Relaxed structures: Fm-3m Au(100) on P63/mmc BaNiO3(10-10)

10 cells of Au(100) on 3 of BaNiO3(10-10), with [011] along [1-210]; the film is strained by −1.7% and −3.4% in the plane and +3.9% along its normal. The learned potential PET-MAD placed the film on the substrate, for up to three pairs of terminations. DFT then relaxed up to 6 Å on each side of the interface, with the rest of the substrate held and the rest of the film rigid, and the same atoms of each slab alone.

The interface (Au60Ba30Ni30O90), relaxed in r2SCAN+rVV10:
210
Lattice="0 5.6156 0 -14.2906 0 0 0 0 50.4" pbc="T T F"
O -10.716 0.001 7.197
O -5.953 0.001 7.197
O -1.189 0.001 7.197
Ba -10.721 2.812 7.206
Ba -5.957 2.812 7.206
Ba -1.194 2.812 7.206
O -13.096 1.274 7.927
O -8.333 1.274 7.927
O -3.569 1.274 7.927
O -13.097 4.341 7.928
O -8.333 4.341 7.928
O -3.57 4.341 7.928
Ni -14.281 0.002 8.608
Ni -11.913 0.001 8.609
Ni -9.518 0.002 8.608
Ni -7.149 0.001 8.609
Ni -4.754 0.002 8.608
Ni -2.386 0.001 8.609
O -10.714 1.259 9.34
O -5.951 1.259 9.34
O -1.187 1.259 9.34
O -10.715 4.358 9.339
O -5.951 4.358 9.339
O -1.188 4.358 9.339
O -13.095 0.002 10.077
O -8.332 0.002 10.077
O -3.568 0.002 10.077
Ba -13.103 2.808 10.317
Ba -8.339 2.808 10.317
Ba -3.576 2.808 10.317
Ba -10.718 0 11.913
Ba -5.954 0 11.913
Ba -1.191 0 11.913
O -10.718 2.808 12.092
O -5.954 2.808 12.092
O -1.191 2.808 12.092
O -13.1 1.559 12.813
O -8.336 1.559 12.813
O -3.573 1.559 12.813
O -13.1 4.057 12.813
O -8.336 4.057 12.813
O -3.573 4.057 12.813
Ni -11.909 2.808 13.534
Ni -9.527 2.808 13.534
Ni -7.145 2.808 13.534
Ni -4.763 2.808 13.534
Ni -2.382 2.808 13.534
Ni 0 2.808 13.534
O -10.718 1.559 14.255
O -5.954 1.559 14.255
O -1.191 1.559 14.255
O -10.718 4.057 14.255
O -5.954 4.057 14.255
O -1.191 4.057 14.255
O -13.1 2.808 14.976
O -8.336 2.808 14.976
O -3.573 2.808 14.976
Ba -13.1 0 15.155
Ba -8.336 0 15.155
Ba -3.573 0 15.155
Ba -10.718 2.808 16.776
Ba -5.954 2.808 16.776
Ba -1.191 2.808 16.776
O -10.718 0 16.956
O -5.954 0 16.956
O -1.191 0 16.956
O -13.1 1.249 17.677
O -8.336 1.249 17.677
O -3.573 1.249 17.677
O -13.1 4.367 17.677
O -8.336 4.367 17.677
O -3.573 4.367 17.677
Ni -11.909 0 18.398
Ni -9.527 0 18.398
Ni -7.145 0 18.398
Ni -4.763 0 18.398
Ni -2.382 0 18.398
Ni 0 0 18.398
O -10.718 1.249 19.119
O -5.954 1.249 19.119
O -1.191 1.249 19.119
O -10.718 4.367 19.119
O -5.954 4.367 19.119
O -1.191 4.367 19.119
O -13.1 0 19.84
O -8.336 0 19.84
O -3.573 0 19.84
Ba -13.1 2.808 20.019
Ba -8.336 2.808 20.019
Ba -3.573 2.808 20.019
Ba -10.718 0 21.64
Ba -5.954 0 21.64
Ba -1.191 0 21.64
O -10.718 2.808 21.819
O -5.954 2.808 21.819
O -1.191 2.808 21.819
O -13.1 1.559 22.54
O -8.336 1.559 22.54
O -3.573 1.559 22.54
O -13.1 4.057 22.54
O -8.336 4.057 22.54
O -3.573 4.057 22.54
Ni -11.909 2.808 23.261
Ni -9.527 2.808 23.261
Ni -7.145 2.808 23.261
Ni -4.763 2.808 23.261
Ni -2.382 2.808 23.261
Ni 0 2.808 23.261
O -10.718 1.559 23.982
O -5.954 1.559 23.982
O -1.191 1.559 23.982
O -10.718 4.057 23.982
O -5.954 4.057 23.982
O -1.191 4.057 23.982
O -13.1 2.808 24.703
O -8.336 2.808 24.703
O -3.573 2.808 24.703
Ba -13.095 0 24.909
Ba -8.339 0 24.913
Ba -3.562 0 24.913
Ba -10.719 2.807 26.487
Ba -5.951 2.808 26.483
Ba -1.182 2.807 26.488
O -5.957 0 26.73
O -10.715 5.615 26.708
O -1.201 5.615 26.711
O -13.104 1.244 27.426
O -8.333 1.243 27.44
O -3.581 1.243 27.442
O -13.104 4.369 27.426
O -8.333 4.373 27.439
O -3.581 4.373 27.441
Ni -9.538 -0.001 28.177
Ni -7.143 0 28.189
Ni -4.772 0 28.191
Ni -11.906 5.614 28.168
Ni -2.377 5.615 28.18
Ni -0.009 5.614 28.17
O -10.725 1.257 28.859
O -5.958 1.26 28.886
O -1.19 1.257 28.863
O -10.724 4.356 28.858
O -5.958 4.355 28.884
O -1.19 4.356 28.862
Ba -13.099 2.806 29.558
Ba -8.308 2.808 29.555
Ba -3.594 2.808 29.554
O -13.101 5.613 29.574
O -8.35 5.615 29.592
O -3.566 5.615 29.594
Au -6.015 1.365 32.4
Au -6.015 4.18 32.407
Au -3.152 1.349 32.526
Au -11.719 1.361 32.463
Au -8.883 1.351 32.52
Au -0.315 1.361 32.451
Au -11.718 4.185 32.47
Au -8.884 4.188 32.533
Au -3.151 4.188 32.539
Au -0.315 4.184 32.459
Au -13.164 2.772 34.552
Au -10.311 2.77 34.59
Au -7.43 2.77 34.561
Au -4.605 2.769 34.564
Au -1.721 2.769 34.588
Au -13.165 5.581 34.562
Au -10.313 5.58 34.612
Au -7.428 5.58 34.576
Au -4.608 5.579 34.58
Au -1.719 5.58 34.609
Au -11.74 1.37 36.688
Au -8.871 1.37 36.688
Au -6.019 1.37 36.687
Au -3.164 1.369 36.688
Au -0.296 1.37 36.688
Au -11.74 4.173 36.687
Au -8.871 4.173 36.687
Au -6.019 4.173 36.686
Au -3.164 4.173 36.687
Au -0.296 4.173 36.688
Au -13.164 2.771 38.797
Au -10.306 2.771 38.797
Au -7.448 2.771 38.797
Au -4.59 2.771 38.797
Au -1.732 2.771 38.797
Au -13.164 5.578 38.797
Au -10.306 5.578 38.797
Au -7.448 5.578 38.797
Au -4.59 5.578 38.797
Au -1.732 5.578 38.797
Au -11.739 1.36 40.948
Au -8.881 1.36 40.948
Au -6.023 1.36 40.948
Au -3.165 1.36 40.948
Au -0.307 1.36 40.948
Au -11.739 4.168 40.948
Au -8.881 4.168 40.948
Au -6.023 4.168 40.948
Au -3.165 4.168 40.948
Au -0.307 4.168 40.948
Au -13.166 2.765 43.092
Au -10.308 2.765 43.092
Au -7.45 2.765 43.092
Au -4.592 2.765 43.092
Au -1.734 2.765 43.092
Au -13.166 5.573 43.092
Au -10.308 5.573 43.092
Au -7.45 5.573 43.092
Au -4.592 5.573 43.092
Au -1.734 5.573 43.092

The strained slab of Fm-3m Au(100) alone (Au60), relaxed in r2SCAN+rVV10:
60
Lattice="0 5.6156 0 -14.2906 0 0 0 0 24" pbc="T T F"
Au -11.745 1.368 6.751
Au -8.887 1.368 6.751
Au -6.029 1.368 6.751
Au -3.17 1.368 6.751
Au -0.312 1.368 6.751
Au -11.745 4.176 6.751
Au -8.887 4.176 6.751
Au -6.029 4.176 6.751
Au -3.17 4.176 6.751
Au -0.312 4.176 6.751
Au -13.174 2.772 8.847
Au -10.316 2.772 8.847
Au -7.458 2.772 8.847
Au -4.6 2.772 8.847
Au -1.742 2.772 8.847
Au -13.174 5.58 8.847
Au -10.316 5.58 8.847
Au -7.458 5.58 8.847
Au -4.6 5.58 8.847
Au -1.742 5.58 8.847
Au -11.745 1.369 10.955
Au -8.887 1.369 10.955
Au -6.029 1.369 10.955
Au -3.171 1.369 10.955
Au -0.312 1.369 10.955
Au -11.745 4.176 10.955
Au -8.887 4.176 10.955
Au -6.029 4.176 10.955
Au -3.171 4.176 10.955
Au -0.312 4.176 10.955
Au -13.174 2.772 13.067
Au -10.316 2.772 13.067
Au -7.457 2.772 13.067
Au -4.599 2.772 13.067
Au -1.741 2.772 13.067
Au -13.174 5.58 13.067
Au -10.316 5.58 13.067
Au -7.457 5.58 13.067
Au -4.599 5.58 13.067
Au -1.741 5.58 13.067
Au -11.749 1.361 15.218
Au -8.891 1.361 15.218
Au -6.033 1.361 15.218
Au -3.175 1.361 15.218
Au -0.316 1.361 15.218
Au -11.749 4.169 15.218
Au -8.891 4.169 15.218
Au -6.033 4.169 15.218
Au -3.175 4.169 15.218
Au -0.316 4.169 15.218
Au -13.176 2.767 17.361
Au -10.318 2.767 17.361
Au -7.46 2.767 17.361
Au -4.602 2.767 17.361
Au -1.744 2.767 17.361
Au -13.176 5.574 17.361
Au -10.318 5.574 17.361
Au -7.46 5.574 17.361
Au -4.602 5.574 17.361
Au -1.744 5.574 17.361
